Relaxed structures from a DFT study of these cases:
- tris(acetylacetonato)ruthenium adsorbed on a full inhibitor layer of (dimethylamino)trimethylsilane (bound by SiMe3(NMe2) + H* → SiC3H9* + C2H7N; 0.7 per nm²) on methylated amorphous SiO2 (a model of SiOCH), with 2.8 Si-CH3 and 1.4 OH per nm²
- the reaction O-H* + Ru(acac)3 → O-Ru(acac)2* + Hacac (Ru(acac)3 = tris(acetylacetonato)ruthenium) at a full inhibitor layer of (dimethylamino)trimethylsilane (bound by SiMe3(NMe2) + H* → SiC3H9* + C2H7N; 0.7 per nm²) on methylated amorphous SiO2 (a model of SiOCH), with 2.8 Si-CH3 and 1.4 OH per nm²
- the reaction O-[C3H9Si]* + Ru(acac)3 → O-Ru(acac)2* + [C3H9Si]acac (Ru(acac)3 = tris(acetylacetonato)ruthenium) at a full inhibitor layer of (dimethylamino)trimethylsilane (bound by SiMe3(NMe2) + H* → SiC3H9* + C2H7N; 0.7 per nm²) on methylated amorphous SiO2 (a model of SiOCH), with 2.8 Si-CH3 and 1.4 OH per nm²

They can include metastable forms and reference structures, such as a clean host or a free molecule. Learned potentials proposed many of the starting structures, and made any amorphous part.

A slab (C22H49O62RuSi30, net moment 1 μB), relaxed in r2SCAN+rVV10 with the first 34 atoms held:
164
Lattice="12.0481 0 0 -0.1842 12.0409 0 0 0 30" pbc="T T F"
H 6.495 8.504 6
H 1.397 2.37 6.221
H 5.891 4.253 6.189
H 11.44 11.547 6.236
O 0.269 11.591 6.618
O 0.771 2.226 6.933
O 8.161 3.645 7.092
H 10.633 4.226 7.212
Si 6.606 3.958 7.436
Si 6.571 8.685 7.449
Si 0.771 0.764 7.654
O 7.192 10.182 7.744
H 2.94 4.14 7.884
Si 9.444 3.98 8.027
O 5.941 2.668 8.148
O 7.549 7.546 8.092
O 5.076 8.57 8.086
O 2.237 0.405 8.21
O 6.488 5.182 8.481
O 9.145 0.083 8.704
O 11.695 0.874 8.784
O 9.067 5.368 8.81
O 3.884 10.753 8.875
O 9.703 2.679 8.951
Si 7.654 6.183 8.968
Si 7.948 10.878 9.001
Si 3.326 0.06 9.346
Si 10.2 1.178 9.301
Si 4.285 9.267 9.312
O 8.806 9.659 9.647
O 2.968 8.441 9.835
O 6.863 11.426 10.101
O 5.329 9.28 10.562
O 2.308 11.819 10.685
Si 3.018 4.299 9.329
O 3.025 5.894 9.464
O 4.473 1.162 9.662
Si 5.367 2.513 9.669
O 4.382 3.742 9.992
O 1.799 3.603 10.143
O 7.306 6.457 10.519
Si 2.854 7.023 10.576
O 6.534 2.624 10.809
O 10.322 1.087 10.903
Si 9.197 9.475 11.215
O 1.408 6.792 11.273
O 11.715 3.268 11.522
O 10.677 10.012 11.492
O 4.133 7.035 11.586
Si 1.285 3.319 11.654
O 9.014 7.962 11.719
Si 7.094 11.468 11.714
Si 10.462 2.337 11.921
O 9.035 3.158 11.87
Si 4.969 8.402 11.92
Si 7.576 2.409 12.036
Si 7.672 7.083 11.958
Si 1.987 0.293 12.125
O 7.94 0.846 12.055
O 8.169 10.346 12.098
O 1.947 1.929 12.204
O 0.301 11.824 12.318
O 6.407 7.963 12.518
O 1.668 4.576 12.635
Si 1.148 6.128 12.736
O 5.861 11.282 12.744
Si 11.427 10.599 12.794
O 3.983 9.256 12.873
O 7.999 5.965 13.05
O 11.679 6.157 13.312
O 0.269 9.359 13.318
O 2.71 11.615 13.262
O 10.772 1.825 13.407
O 7.06 2.749 13.535
H 9.2 3.894 13.745
O 1.924 7.167 13.731
O 10.4 11.244 13.888
Si 3.339 10.281 13.954
Si 1.132 8.462 14.361
Si 5.954 11.259 14.408
Si 10.33 0.711 14.494
H 4.322 3.52 14.503
O 9.135 4.261 14.637
Si 8.481 5.763 14.599
H 2.629 3.093 14.677
H 7.026 9.107 14.699
H 8.249 10.371 14.741
O 8.776 1 14.815
H 3.86 1.822 14.796
O 6.232 0.731 14.946
Si 7.388 1.869 14.911
Si 11.304 6.444 14.911
O 2.269 9.484 14.89
O 4.505 10.757 14.942
C 3.635 2.859 15.035
O 9.715 6.774 14.98
C 7.239 10.117 15.053
H 11.614 4.078 15.448
H 6.175 5.549 15.432
O 0.058 7.818 15.39
C 7.082 6.07 15.746
O 11.238 0.908 15.794
H 6.856 7.138 15.76
C 11.883 5.023 15.924
H 0.921 5.063 16.049
H 7.194 10.116 16.146
C 7.289 2.775 16.495
C 3.688 3.124 16.508
H 6.495 3.519 16.531
H 8.23 3.264 16.738
O 3.683 4.351 16.84
H 7.292 5.773 16.774
H 4.861 8.943 16.779
H 11.447 5.024 16.924
H 3.744 1.052 16.979
H 0.267 10.378 16.995
H 1.459 11.681 17.066
H 7.055 2.042 17.272
Si 11.4 0.514 17.392
C 3.671 2.042 17.409
H 9.379 10.896 17.415
H 3.586 9.923 17.519
C 0.539 11.301 17.516
C 4.284 9.107 17.689
H 8.963 0.459 17.851
H 0.642 2.566 17.926
H 11.557 7.472 18.031
C 9.612 11.805 17.978
O 4.357 6.803 18.075
C 3.592 7.835 18.07
H 10.967 2.789 18.229
C 11.793 2.077 18.314
H 1.73 8.799 18.312
C 2.235 7.844 18.369
H 4.992 9.384 18.477
C 1.427 6.725 18.642
H 0.752 11.048 18.558
Ru 3.776 5.021 18.738
O 1.819 5.519 18.684
C 3.468 2.13 18.784
O 5.717 4.522 18.789
H 8.333 4.869 18.795
C -0.039 6.956 18.881
H 9.664 11.534 19.035
H 3.315 12.021 19.01
H 11.504 6.009 19.057
H 11.956 1.887 19.378
H 7.949 3.271 19.407
O 3.32 3.213 19.456
C 3.355 0.879 19.604
C 7.894 4.336 19.642
C 6.457 4.746 19.806
H 11.878 7.597 19.756
H 2.371 0.845 20.077
H 4.093 0.909 20.408
H 8.483 4.539 20.533
O 3.74 5.735 20.596
C 6.051 5.324 21.015
C 4.77 5.779 21.349
H 6.813 5.437 21.774
H 4.23 7.437 22.566
C 4.524 6.393 22.696
H 3.688 5.882 23.177
H 5.399 6.345 23.341

A slab (C22H49O62RuSi30, net moment 1 μB), relaxed in r2SCAN+rVV10 with the first 34 atoms held:
164
Lattice="12.0481 0 0 -0.1842 12.0409 0 0 0 30" pbc="T T F"
H 6.495 8.504 6
H 1.397 2.37 6.221
H 5.891 4.253 6.189
H 11.44 11.547 6.236
O 0.269 11.591 6.618
O 0.771 2.226 6.933
O 8.161 3.645 7.092
H 10.633 4.226 7.212
Si 6.606 3.958 7.436
Si 6.571 8.685 7.449
Si 0.771 0.764 7.654
O 7.192 10.182 7.744
H 2.94 4.14 7.884
Si 9.444 3.98 8.027
O 5.941 2.668 8.148
O 7.549 7.546 8.092
O 5.076 8.57 8.086
O 2.237 0.405 8.21
O 6.488 5.182 8.481
O 9.145 0.083 8.704
O 11.695 0.874 8.784
O 9.067 5.368 8.81
O 3.884 10.753 8.875
O 9.703 2.679 8.951
Si 7.654 6.183 8.968
Si 7.948 10.878 9.001
Si 3.326 0.06 9.346
Si 10.2 1.178 9.301
Si 4.285 9.267 9.312
O 8.806 9.659 9.647
O 2.968 8.441 9.835
O 6.863 11.426 10.101
O 5.329 9.28 10.562
O 2.308 11.819 10.685
Si 3.016 4.295 9.328
O 3.021 5.89 9.465
O 4.475 1.162 9.662
Si 5.368 2.513 9.671
O 4.38 3.74 9.993
O 1.795 3.596 10.137
O 7.305 6.46 10.519
Si 2.849 7.022 10.572
O 6.536 2.631 10.812
O 10.317 1.078 10.904
Si 9.199 9.477 11.213
O 1.397 6.798 11.261
O 11.717 3.248 11.529
O 10.68 10.02 11.478
Si 1.285 3.313 11.649
O 4.128 7.032 11.586
O 9.012 7.964 11.722
Si 7.09 11.464 11.716
Si 10.464 2.318 11.936
O 9.041 3.147 11.88
Si 4.966 8.401 11.915
Si 7.574 2.413 12.044
Si 7.668 7.087 11.958
Si 1.998 0.299 12.127
O 7.922 0.846 12.063
O 8.175 10.35 12.096
O 1.964 1.934 12.207
O 0.309 11.836 12.326
O 6.401 7.965 12.518
O 1.659 4.583 12.616
Si 1.14 6.134 12.723
O 5.861 11.258 12.747
Si 11.427 10.609 12.781
O 3.972 9.249 12.864
O 7.974 5.965 13.053
O 11.684 6.155 13.324
O 0.28 9.367 13.286
O 2.73 11.62 13.256
O 10.776 1.809 13.424
O 7.068 2.762 13.544
H 9.232 3.905 13.728
O 1.924 7.178 13.71
Si 3.352 10.285 13.947
O 10.396 11.237 13.875
H 4.064 5.643 14.19
Si 1.133 8.478 14.337
Si 5.962 11.248 14.414
Si 10.325 0.691 14.514
O 9.207 4.297 14.611
Si 8.516 5.78 14.583
H 2.934 4.37 14.676
H 7.029 9.104 14.748
H 8.264 10.359 14.726
O 8.769 0.997 14.81
H 4.65 4.056 14.765
O 6.218 0.73 14.928
Si 7.381 1.86 14.911
C 3.896 4.835 14.9
Si 11.297 6.49 14.911
O 9.714 6.842 14.923
O 2.271 9.492 14.874
O 4.521 10.717 14.949
C 7.258 10.123 15.065
H 2.291 1.126 15.288
H 1.455 2.675 15.423
O 0.069 7.85 15.378
H 11.616 4.144 15.523
H 6.352 5.339 15.617
H 6.78 7.042 15.727
O 11.173 0.831 15.849
C 7.173 6.026 15.802
H 3.684 7.345 15.768
C 1.808 1.81 15.99
C 11.793 5.102 16.01
H 7.237 10.153 16.158
H 0.792 5.176 16.315
C 3.896 5.307 16.322
C 7.268 2.75 16.503
H 6.317 3.271 16.629
C 3.791 6.678 16.613
H 2.57 2.168 16.69
H 8.088 3.443 16.664
H 1.091 10.727 16.729
H 7.509 5.878 16.83
Si 0.397 1.006 16.895
H 11.193 5.118 16.922
H 3.899 9.267 17.036
O 4.022 4.382 17.188
H 7.307 1.978 17.278
C 0.673 11.355 17.519
H 11.436 3.004 17.909
C 3.947 7.269 17.866
H 11.852 10.84 17.935
C 3.905 8.762 17.999
C 11.848 2.071 18.297
H 1.425 11.433 18.308
H 3.002 9.043 18.549
H 4.758 9.098 18.592
H 3.954 0.067 18.765
H 11.872 6.445 18.832
H 11.07 1.567 18.876
H 0.628 2.326 18.965
O 1.971 4.961 19.021
O 4.158 6.647 18.971
H 8.443 4.208 19.128
Ru 3.946 4.681 19.165
O 5.956 4.481 19.271
H 11.395 4.821 19.321
O 3.647 2.704 19.378
C 4.572 1.876 19.687
C 6.535 3.426 19.671
C 11.897 5.731 19.658
C 4.118 0.448 19.778
C 5.917 2.184 19.892
H 8.524 2.601 19.896
C 8.014 3.562 19.895
C 1.277 5.415 19.997
H 6.564 1.366 20.18
H 3.165 0.397 20.305
H 4.667 11.853 20.271
H 11.357 6.143 20.507
H 8.181 4.046 20.861
O 3.998 4.935 21.144
C 1.724 5.62 21.305
C 3.002 5.36 21.815
H 0.993 5.994 22.008
C 3.282 5.586 23.273
H 4.025 6.38 23.375
H 3.717 4.683 23.704
H 2.387 5.86 23.828

A slab (C22H49O62RuSi30, net moment 1 μB), relaxed in r2SCAN+rVV10 with the first 34 atoms held:
164
Lattice="12.0481 0 0 -0.1842 12.0409 0 0 0 30" pbc="T T F"
H 6.495 8.504 6
H 1.397 2.37 6.221
H 5.891 4.253 6.189
H 11.44 11.547 6.236
O 0.269 11.591 6.618
O 0.771 2.226 6.933
O 8.161 3.645 7.092
H 10.633 4.226 7.212
Si 6.606 3.958 7.436
Si 6.571 8.685 7.449
Si 0.771 0.764 7.654
O 7.192 10.182 7.744
H 2.94 4.14 7.884
Si 9.444 3.98 8.027
O 5.941 2.668 8.148
O 7.549 7.546 8.092
O 5.076 8.57 8.086
O 2.237 0.405 8.21
O 6.488 5.182 8.481
O 9.145 0.083 8.704
O 11.695 0.874 8.784
O 9.067 5.368 8.81
O 3.884 10.753 8.875
O 9.703 2.679 8.951
Si 7.654 6.183 8.968
Si 7.948 10.878 9.001
Si 3.326 0.06 9.346
Si 10.2 1.178 9.301
Si 4.285 9.267 9.312
O 8.806 9.659 9.647
O 2.968 8.441 9.835
O 6.863 11.426 10.101
O 5.329 9.28 10.562
O 2.308 11.819 10.685
Si 3.018 4.3 9.329
O 3.026 5.894 9.463
O 4.473 1.162 9.662
Si 5.367 2.513 9.669
O 4.382 3.742 9.992
O 1.8 3.605 10.146
O 7.305 6.458 10.519
Si 2.855 7.022 10.576
O 6.536 2.625 10.807
O 10.323 1.087 10.903
Si 9.198 9.475 11.215
O 1.41 6.789 11.275
O 11.717 3.267 11.525
O 10.678 10.013 11.492
O 4.134 7.035 11.586
Si 1.287 3.319 11.656
O 9.014 7.962 11.719
Si 7.094 11.468 11.714
Si 10.463 2.336 11.923
O 9.036 3.157 11.871
Si 4.969 8.402 11.92
Si 7.576 2.41 12.035
Si 7.672 7.084 11.957
Si 1.989 0.293 12.126
O 7.939 0.846 12.055
O 8.171 10.347 12.098
O 1.949 1.929 12.206
O 0.302 11.824 12.321
O 6.408 7.964 12.518
O 1.67 4.575 12.64
Si 1.15 6.127 12.738
O 5.861 11.28 12.743
Si 11.428 10.599 12.795
O 3.982 9.256 12.872
O 7.999 5.964 13.048
O 11.681 6.156 13.314
O 0.268 9.358 13.319
O 2.712 11.615 13.262
O 10.772 1.823 13.409
O 7.06 2.751 13.533
H 9.201 3.894 13.743
O 1.926 7.167 13.733
O 10.399 11.243 13.888
Si 3.34 10.281 13.954
Si 1.132 8.462 14.363
Si 5.954 11.259 14.408
Si 10.328 0.709 14.495
H 4.326 3.515 14.521
O 9.138 4.263 14.634
Si 8.481 5.763 14.597
H 2.629 3.109 14.703
H 7.025 9.108 14.707
H 8.251 10.37 14.739
O 8.773 0.999 14.812
H 3.845 1.822 14.814
O 6.228 0.733 14.943
Si 7.386 1.869 14.909
Si 11.304 6.445 14.912
O 2.268 9.486 14.89
O 4.506 10.755 14.942
O 9.715 6.777 14.976
C 3.634 2.861 15.056
C 7.241 10.12 15.055
H 6.177 5.548 15.435
O 0.059 7.818 15.392
H 11.607 4.081 15.462
C 7.084 6.069 15.745
O 11.231 0.906 15.798
H 6.859 7.138 15.759
C 11.877 5.027 15.933
H 0.916 5.066 16.061
H 7.199 10.125 16.147
C 7.287 2.778 16.49
C 3.697 3.124 16.529
H 6.492 3.521 16.521
H 8.227 3.27 16.729
H 7.297 5.775 16.773
H 4.89 8.925 16.764
O 3.703 4.351 16.862
H 11.439 5.036 16.932
H 3.741 1.051 16.998
H 0.284 10.389 16.984
H 1.459 11.705 17.092
H 7.054 2.049 17.27
Si 11.383 0.502 17.396
C 3.678 2.042 17.429
H 9.389 10.854 17.398
H 3.613 9.91 17.492
C 0.537 11.307 17.523
C 4.314 9.099 17.673
H 8.941 0.407 17.822
H 0.592 2.565 17.971
H 11.585 7.425 18.032
C 9.6 11.767 17.961
O 4.395 6.801 18.093
C 3.626 7.83 18.069
H 10.908 2.766 18.236
C 11.74 2.063 18.336
H 1.76 8.791 18.293
C 2.267 7.838 18.365
H 5.02 9.388 18.456
H 0.738 11.04 18.564
O 1.861 5.518 18.72
C 1.464 6.722 18.66
C 3.483 2.131 18.806
O 5.755 4.512 18.796
H 8.374 4.848 18.769
Ru 3.816 5.021 18.76
C -0.001 6.952 18.902
H 9.643 11.499 19.02
H 3.319 12.02 19.031
H 11.55 6.009 19.122
H 11.88 1.866 19.402
H 7.987 3.255 19.391
O 3.352 3.213 19.482
C 3.355 0.879 19.624
C 7.942 4.321 19.623
H 11.915 7.632 19.747
C 6.509 4.74 19.802
H 2.363 0.848 20.08
H 4.08 0.905 20.44
H 8.544 4.523 20.506
O 3.803 5.738 20.618
C 6.119 5.328 21.011
C 4.841 5.779 21.36
H 6.89 5.442 21.76
H 4.186 7.372 22.611
C 4.606 6.37 22.719
H 3.864 5.769 23.248
H 5.516 6.42 23.312

A slab (C7H28O56Si30), relaxed in r2SCAN+rVV10 with the first 34 atoms held:
121
Lattice="12.0481 0 0 -0.1842 12.0409 0 0 0 27.5" pbc="T T F"
H 6.495 8.504 6
H 1.397 2.37 6.221
H 5.891 4.253 6.189
H 11.44 11.547 6.235
O 0.269 11.591 6.618
O 0.771 2.226 6.933
O 8.161 3.645 7.092
H 10.633 4.226 7.212
Si 6.606 3.958 7.436
Si 6.571 8.685 7.449
Si 0.771 0.764 7.654
O 7.192 10.182 7.743
H 2.94 4.14 7.884
Si 9.444 3.98 8.027
O 5.941 2.668 8.148
O 7.549 7.546 8.092
O 5.076 8.57 8.086
O 2.237 0.405 8.21
O 6.488 5.182 8.481
O 9.145 0.083 8.704
O 11.695 0.874 8.784
O 9.067 5.368 8.81
O 3.884 10.753 8.875
O 9.703 2.679 8.951
Si 7.654 6.183 8.968
Si 7.948 10.878 9
Si 3.326 0.06 9.347
Si 10.2 1.178 9.301
Si 4.285 9.267 9.312
O 8.806 9.659 9.647
O 2.968 8.441 9.835
O 6.863 11.426 10.101
O 5.329 9.28 10.562
O 2.308 11.819 10.685
Si 3.018 4.299 9.33
O 3.012 5.893 9.47
O 4.473 1.164 9.662
Si 5.367 2.514 9.67
O 4.386 3.746 9.99
O 1.805 3.599 10.15
O 7.305 6.461 10.516
Si 2.847 7.024 10.581
O 6.533 2.622 10.815
O 10.325 1.089 10.903
Si 9.202 9.48 11.212
O 1.405 6.794 11.291
O 11.725 3.268 11.531
O 10.681 10.025 11.475
O 4.132 7.034 11.585
Si 1.296 3.317 11.664
O 9.019 7.966 11.718
Si 7.094 11.466 11.715
Si 10.467 2.339 11.921
O 9.038 3.158 11.866
Si 4.967 8.402 11.918
Si 7.58 2.409 12.039
Si 7.674 7.09 11.951
Si 2.003 0.296 12.132
O 7.939 0.844 12.065
O 8.174 10.347 12.097
O 1.961 1.93 12.212
O 0.315 11.829 12.332
O 6.407 7.963 12.516
O 1.683 4.575 12.644
O 5.864 11.27 12.745
Si 1.155 6.122 12.753
Si 11.43 10.605 12.781
O 3.977 9.251 12.868
O 8.004 5.965 13.037
O 0.265 9.354 13.294
O 2.735 11.62 13.261
O 10.765 1.827 13.409
O 11.697 6.129 13.362
O 7.084 2.75 13.547
O 1.929 7.172 13.741
H 9.213 3.889 13.753
O 10.393 11.242 13.871
Si 3.354 10.284 13.956
Si 1.132 8.478 14.347
Si 5.967 11.24 14.411
Si 10.344 0.706 14.494
O 9.171 4.285 14.633
Si 8.502 5.777 14.578
H 7.101 9.114 14.613
H 8.279 10.406 14.786
O 6.246 0.715 14.944
O 8.797 1.011 14.852
Si 7.395 1.856 14.916
Si 11.301 6.48 14.942
O 2.262 9.501 14.878
O 4.528 10.718 14.95
O 9.711 6.813 14.962
C 7.266 10.105 15.038
H 6.238 5.449 15.442
O 0.062 7.854 15.39
H 11.453 4.158 15.738
C 7.097 6.058 15.726
H 6.796 7.106 15.674
O 11.279 0.882 15.777
H 0.874 5.085 16.107
C 11.83 5.125 16.068
H 7.176 10.03 16.124
C 7.249 2.766 16.502
H 6.33 3.349 16.546
H 8.097 3.416 16.698
H 10.58 10.018 16.741
H 1.428 11.142 16.739
H 7.356 5.838 16.762
H 11.472 5.309 17.083
H 1.915 0.777 17.2
Si 11.549 0.267 17.292
H 7.193 2.011 17.291
H 9.267 11.002 17.396
C 1.13 11.934 17.429
C 10.331 10.771 17.494
H 9.983 1.843 18.376
H 11.624 2.492 18.362
H 1.389 11.607 18.439
C 11.036 1.582 18.506
H 10.481 10.318 18.477
H 11.175 1.253 19.538

A slab (C7H28O56Si30), relaxed in r2SCAN+rVV10 with the first 34 atoms held:
121
Lattice="12.0481 0 0 -0.1842 12.0409 0 0 0 27.5" pbc="T T F"
H 6.495 8.504 6
H 1.397 2.37 6.221
H 5.891 4.253 6.189
H 11.44 11.547 6.235
O 0.269 11.591 6.618
O 0.771 2.226 6.933
O 8.161 3.645 7.092
H 10.633 4.226 7.212
Si 6.606 3.958 7.436
Si 6.571 8.685 7.449
Si 0.771 0.764 7.654
O 7.192 10.182 7.743
H 2.94 4.14 7.884
Si 9.444 3.98 8.027
O 5.941 2.668 8.148
O 7.549 7.546 8.092
O 5.076 8.57 8.086
O 2.237 0.405 8.21
O 6.488 5.182 8.481
O 9.145 0.083 8.704
O 11.695 0.874 8.784
O 9.067 5.368 8.81
O 3.884 10.753 8.875
O 9.703 2.679 8.951
Si 7.654 6.183 8.968
Si 7.948 10.878 9
Si 3.326 0.06 9.347
Si 10.2 1.178 9.301
Si 4.285 9.267 9.312
O 8.806 9.659 9.647
O 2.968 8.441 9.835
O 6.863 11.426 10.101
O 5.329 9.28 10.562
O 2.308 11.819 10.685
Si 3.029 4.286 9.32
O 3.05 5.883 9.448
O 4.473 1.16 9.662
Si 5.366 2.511 9.661
O 4.389 3.74 9.993
O 1.817 3.553 10.112
O 7.319 6.374 10.546
Si 2.864 7.013 10.552
O 6.548 2.633 10.767
O 10.353 1.1 10.904
O 1.397 6.761 11.206
Si 9.184 9.48 11.211
O 11.759 3.277 11.531
O 10.661 9.996 11.541
Si 1.328 3.285 11.634
O 4.124 7.04 11.585
O 9.009 7.947 11.631
O 9.06 3.203 11.709
Si 7.094 11.501 11.728
Si 10.463 2.388 11.89
Si 4.984 8.393 11.924
O 7.942 0.888 12.041
Si 7.626 2.47 11.962
Si 7.697 7.052 11.958
Si 1.964 0.26 12.125
O 8.154 10.352 12.098
O 1.952 1.893 12.213
O 0.274 11.802 12.336
O 6.425 7.934 12.497
O 1.788 4.551 12.572
Si 1.191 6.073 12.659
Si 11.375 10.616 12.849
O 5.895 11.328 12.812
O 4.046 9.245 12.925
O 8.122 6.075 13.175
O 2.652 11.533 13.246
O 11.74 5.973 13.275
O 10.694 1.9 13.403
O 7.147 2.897 13.446
O 0.152 9.364 13.472
O 1.911 7.165 13.637
O 10.332 11.315 13.893
H 10.098 8.394 13.986
H 8.46 9.026 14.048
Si 3.316 10.243 13.975
Si 1.087 8.383 14.371
Si 10.241 0.784 14.476
C 9.163 8.367 14.543
Si 5.847 11.452 14.474
Si 8.63 6.615 14.64
O 8.68 1.063 14.799
Si 7.342 2.019 14.821
O 6.091 0.981 14.874
Si 11.549 6.054 14.922
O 2.257 9.39 14.885
O 4.412 10.866 14.962
O 9.964 5.835 15.195
H 8.09 10.682 15.272
O 0.081 7.559 15.367
H 6.841 9.422 15.413
H 0.06 3.751 15.519
H 9.367 8.76 15.541
C 7.044 10.491 15.479
H 1.499 4.781 15.59
O 7.391 6.317 15.656
O 11.122 0.997 15.798
C 0.43 4.739 15.805
C 7.374 3.114 16.288
H 8.303 3.687 16.315
H 6.545 3.82 16.265
H 11.168 10.055 16.546
H 6.833 10.799 16.509
H 7.584 6.331 16.594
H 0.774 10.671 16.578
H 0.304 4.85 16.884
C 11.868 10.678 17.11
H 7.308 2.514 17.198
Si 11.412 0.372 17.302
H 1.531 1.534 17.478
H 8.866 11.828 17.746
C 0.634 1.469 18.099
H -0.019 10.199 18.078
H 0.253 2.483 18.24
C 9.808 0.391 18.251
H 9.419 1.408 18.338
H 0.932 1.084 19.077
H 9.749 12.034 19.261

A slab (C22H49O62RuSi30, net moment 1 μB), relaxed in r2SCAN+rVV10 with the first 34 atoms held:
164
Lattice="12.0481 0 0 -0.1842 12.0409 0 0 0 30" pbc="T T F"
H 6.495 8.504 6
H 1.397 2.37 6.221
H 5.891 4.253 6.189
H 11.44 11.547 6.235
O 0.269 11.591 6.618
O 0.771 2.226 6.933
O 8.161 3.645 7.092
H 10.633 4.226 7.212
Si 6.606 3.958 7.436
Si 6.571 8.685 7.449
Si 0.771 0.764 7.654
O 7.192 10.182 7.744
H 2.94 4.14 7.884
Si 9.444 3.98 8.027
O 5.941 2.668 8.148
O 7.549 7.546 8.092
O 5.076 8.57 8.086
O 2.237 0.405 8.21
O 6.488 5.182 8.481
O 9.145 0.083 8.704
O 11.695 0.874 8.784
O 9.067 5.368 8.81
O 3.884 10.753 8.875
O 9.703 2.679 8.951
Si 7.654 6.183 8.968
Si 7.948 10.878 9.001
Si 3.326 0.06 9.346
Si 10.2 1.178 9.301
Si 4.285 9.267 9.312
O 8.806 9.659 9.647
O 2.968 8.441 9.835
O 6.863 11.426 10.101
O 5.329 9.28 10.562
O 2.308 11.819 10.685
Si 3.028 4.285 9.323
O 3.031 5.879 9.479
O 4.471 1.163 9.666
Si 5.37 2.51 9.66
O 4.397 3.746 9.98
O 1.831 3.537 10.123
O 7.327 6.352 10.56
Si 2.839 7.028 10.564
O 6.545 2.639 10.779
O 10.361 1.079 10.898
O 1.377 6.777 11.226
Si 9.164 9.45 11.216
O 11.744 3.264 11.497
O 10.652 9.943 11.538
Si 1.304 3.275 11.632
O 4.095 7.082 11.594
O 8.989 7.921 11.646
O 9.079 3.198 11.705
Si 7.102 11.507 11.722
Si 10.469 2.363 11.885
Si 7.651 2.456 11.948
Si 4.988 8.409 11.934
O 7.986 0.883 11.983
Si 7.686 7.018 11.998
Si 1.951 0.248 12.121
O 8.138 10.338 12.1
O 1.927 1.884 12.226
O 0.271 11.756 12.288
H 4.035 5.163 12.491
O 6.418 7.933 12.495
O 1.704 4.545 12.584
H 5.696 4.67 12.63
H 4.42 3.44 12.732
Si 1.141 6.079 12.672
Si 11.411 10.546 12.822
O 5.887 11.42 12.799
O 4.074 9.285 12.936
C 4.687 4.462 12.989
O 8.048 6.06 13.249
O 11.684 6.031 13.269
O 2.626 11.538 13.263
O 10.738 1.851 13.386
O 0.214 9.31 13.427
O 7.202 2.848 13.45
O 1.916 7.115 13.67
O 10.413 11.237 13.908
H 10.022 8.259 14.007
H 8.418 8.953 14.025
Si 3.324 10.259 13.988
Si 10.288 0.709 14.438
Si 1.114 8.354 14.386
C 4.677 4.679 14.459
Si 5.872 11.497 14.466
C 9.094 8.315 14.576
O 8.708 0.904 14.669
Si 7.472 1.974 14.814
H 4.01 2.693 14.817
O 4.951 5.861 14.849
Si 8.492 6.583 14.782
Si 11.475 6.072 14.918
O 2.283 9.375 14.894
H 8.111 10.607 14.893
O 6.162 1.009 14.955
O 4.414 10.946 14.95
O 9.91 5.829 15.217
C 4.42 3.573 15.292
H 0.118 3.765 15.306
C 7.132 10.514 15.34
O 0.072 7.567 15.385
H 6.846 9.468 15.421
H 9.311 8.78 15.538
C 0.38 4.731 15.747
H 1.462 4.867 15.673
O 11.112 0.977 15.789
O 7.41 6.308 15.921
C 7.934 3.043 16.229
H 9.025 3.134 16.213
H 7.522 4.047 16.195
H 7.198 10.918 16.352
C 4.79 3.46 16.617
H 11.851 10.181 16.606
H 1.241 11.201 16.63
Ru 5.567 6.242 16.706
O 5.381 8.278 16.74
H 3.984 1.47 16.785
H 0.12 4.686 16.807
H 7.65 2.577 17.175
C 0.313 10.974 17.161
H 4.906 10.957 17.172
Si 11.457 0.435 17.305
O 5.48 4.339 17.263
C 4.464 2.227 17.402
O 3.688 6.127 17.436
H 1.143 2.17 17.596
C 4.661 8.879 17.612
H 0.947 6.874 17.727
H 9.192 11.184 17.726
H 5.374 1.807 17.837
H 7.506 8.048 17.95
C 3.043 7.054 18.02
C 5.078 10.269 17.999
H 9.157 0.858 18.095
H 10.999 8.406 18.136
O 8.363 8.555 18.056
H 0.586 10.57 18.14
C 9.855 0.02 18.168
C 0.29 1.821 18.183
H 3.804 2.501 18.23
C 3.521 8.349 18.218
H 6.145 10.279 18.23
H 11.67 2.673 18.334
C 1.678 6.679 18.516
O 6.605 6.77 18.471
H 1.644 5.617 18.758
H 2.939 9.007 18.848
H 7.298 4.049 18.92
C 9.106 7.874 18.901
H 4.518 10.614 18.866
C 10.464 8.439 19.089
H 0.657 1.502 19.162
C 7.42 6.134 19.206
H 9.83 11.857 19.231
H 1.405 7.274 19.386
H 10.394 9.489 19.376
C 8.671 6.722 19.517
C 7.08 4.774 19.708
H 11.026 7.886 19.837
H 6.011 4.703 19.904
H 9.346 6.206 20.185
H 7.66 4.523 20.595
